Relaxed structures: Fm-3m Ir(100) on F-43m GaSb(100)

5 cells of Ir(100) on 2 of GaSb(100), with [031] along [001]; the film is strained by +0.8% and +0.8% in the plane and −0.6% along its normal. The learned potential PET-MAD placed the film on the substrate, for up to three pairs of terminations. DFT then relaxed up to 6 Å on each side of the interface, with the rest of the substrate held and the rest of the film rigid, and the same atoms of each slab alone.

The interface (Ga16Ir35Sb16), relaxed in r2SCAN+rVV10:
67
Lattice="4.3202 4.3202 0 -4.3202 4.3202 0 0 0 50.4" pbc="T T F"
Sb 2.071 4.321 6.797
Ga 2.164 2.728 8.782
Ga 2.168 5.904 8.785
Sb 0.003 2.159 10.206
Sb 0.004 6.491 10.202
Ga -0.023 4.326 11.747
Ga -4.298 4.324 11.758
Sb -2.16 4.32 13.287
Sb 2.16 4.32 13.287
Ga -2.16 2.16 14.814
Ga 2.16 2.16 14.814
Sb 0 2.16 16.341
Sb 0 6.48 16.341
Ga 0 0 17.869
Ga 0 4.32 17.869
Sb -2.16 4.32 19.396
Sb 2.16 4.32 19.396
Ga -2.16 2.16 20.924
Ga 2.16 2.16 20.924
Sb 0 2.16 22.451
Sb 0 6.48 22.451
Ga 0 0 23.979
Ga 0 4.32 23.979
Sb -2.16 4.32 25.506
Sb 2.16 4.32 25.506
Ga -2.1 6.457 27.007
Ga 2.119 6.515 27.067
Sb 0.036 2.025 28.521
Sb -0.029 6.33 28.627
Ga 3.779 4.181 30.123
Sb -1.921 4.444 30.417
Ga 0.861 3.519 30.585
Ir 2.493 4.441 32.236
Ir 1.607 1.822 32.322
Ir -0.987 2.691 32.299
Ir -0.115 5.298 32.292
Ir 0.728 7.877 32.312
Ir -0.124 0.965 34.143
Ir 0.742 3.563 34.145
Ir 1.605 6.147 34.139
Ir -1.832 4.417 34.165
Ir -0.992 7.016 34.151
Ir 1.605 1.831 36.058
Ir -0.982 2.686 36.06
Ir 2.469 4.424 36.052
Ir -0.12 5.293 36.062
Ir 0.746 7.878 36.054
Ir -0.121 0.966 37.963
Ir 0.743 3.558 37.963
Ir -1.849 4.422 37.963
Ir 1.607 6.15 37.963
Ir -0.985 7.014 37.963
Ir 1.608 1.828 39.883
Ir -0.985 2.692 39.883
Ir 2.471 4.42 39.883
Ir -0.121 5.284 39.883
Ir 0.744 7.876 39.883
Ir -0.119 0.962 41.801
Ir 0.745 3.554 41.801
Ir -1.848 4.418 41.801
Ir 1.609 6.146 41.801
Ir -0.983 7.01 41.801
Ir 1.611 1.824 43.607
Ir -0.981 2.688 43.607
Ir 2.475 4.417 43.607
Ir -0.117 5.281 43.607
Ir 0.747 7.873 43.607

The strained slab of Fm-3m Ir(100) alone (Ir35), relaxed in r2SCAN+rVV10:
35
Lattice="4.3202 4.3202 0 -4.3202 4.3202 0 0 0 25.6" pbc="T T F"
Ir 1.604 1.831 7.173
Ir -0.989 2.695 7.173
Ir 2.468 4.423 7.173
Ir -0.125 5.287 7.173
Ir 0.739 7.879 7.173
Ir -0.124 0.967 8.972
Ir 0.74 3.559 8.972
Ir -1.852 4.423 8.972
Ir 1.604 6.151 8.972
Ir -0.988 7.015 8.972
Ir 1.604 1.831 10.893
Ir -0.988 2.695 10.893
Ir 2.468 4.423 10.893
Ir -0.124 5.287 10.893
Ir 0.74 7.879 10.893
Ir -0.125 0.967 12.799
Ir 0.74 3.559 12.799
Ir -1.853 4.423 12.799
Ir 1.604 6.152 12.799
Ir -0.989 7.016 12.799
Ir 1.604 1.83 14.719
Ir -0.989 2.694 14.719
Ir 2.468 4.422 14.719
Ir -0.125 5.286 14.719
Ir 0.74 7.878 14.719
Ir -0.123 0.964 16.637
Ir 0.741 3.556 16.637
Ir -1.852 4.42 16.637
Ir 1.605 6.148 16.637
Ir -0.987 7.012 16.637
Ir 1.607 1.826 18.443
Ir -0.985 2.69 18.443
Ir 2.471 4.418 18.443
Ir -0.121 5.282 18.443
Ir 0.743 7.875 18.443

The interface (Ga16Ir35Sb16), relaxed in r2SCAN+rVV10:
67
Lattice="4.3202 4.3202 0 -4.3202 4.3202 0 0 0 50.4" pbc="T T F"
Ga -4.312 4.32 7.629
Sb -1.821 4.32 7.745
Sb 1.836 4.323 7.749
Ga -2.161 2.16 9.355
Ga 2.159 2.159 9.352
Sb 0 2.151 10.926
Sb -0.001 6.491 10.925
Ga 0 0 12.445
Ga 0 4.32 12.445
Sb -2.16 4.32 13.972
Sb 2.16 4.32 13.972
Ga -2.16 2.16 15.5
Ga 2.16 2.16 15.5
Sb 0 2.16 17.027
Sb 0 6.48 17.027
Ga 0 0 18.554
Ga 0 4.32 18.554
Sb -2.16 4.32 20.082
Sb 2.16 4.32 20.082
Ga -2.16 2.16 21.609
Ga 2.16 2.16 21.609
Sb 0 2.16 23.137
Sb 0 6.48 23.137
Ga 0 0 24.664
Ga 0 4.32 24.664
Sb -2.175 4.346 26.093
Sb 2.173 4.269 26.304
Ga -2.15 2.253 27.684
Ga -1.945 6.337 27.826
Sb 0.044 2.42 29.177
Sb 0.461 7.954 29.588
Ga -0.635 5.309 29.735
Ir -0.524 1.071 31.411
Ir 0.378 3.673 31.425
Ir -2.238 4.516 31.501
Ir 1.23 6.227 31.464
Ir -1.381 7.11 31.465
Ir 1.221 1.932 33.31
Ir -1.369 2.78 33.32
Ir 2.084 4.524 33.322
Ir -0.502 5.388 33.322
Ir 0.339 7.969 33.322
Ir -0.506 1.061 35.223
Ir 0.351 3.654 35.22
Ir -2.24 4.518 35.215
Ir 1.224 6.251 35.23
Ir -1.383 7.108 35.231
Ir 1.217 1.925 37.129
Ir -1.375 2.789 37.129
Ir 2.082 4.518 37.129
Ir -0.511 5.382 37.129
Ir 0.353 7.974 37.129
Ir -0.511 1.06 39.049
Ir 0.353 3.652 39.049
Ir -2.239 4.516 39.049
Ir 1.218 6.244 39.049
Ir -1.375 7.108 39.049
Ir 1.219 1.922 40.967
Ir -1.374 2.786 40.967
Ir 2.083 4.514 40.967
Ir -0.509 5.378 40.967
Ir 0.354 7.97 40.967
Ir -0.507 1.056 42.773
Ir 0.357 3.649 42.773
Ir -2.235 4.513 42.773
Ir 1.221 6.241 42.773
Ir -1.371 7.105 42.773
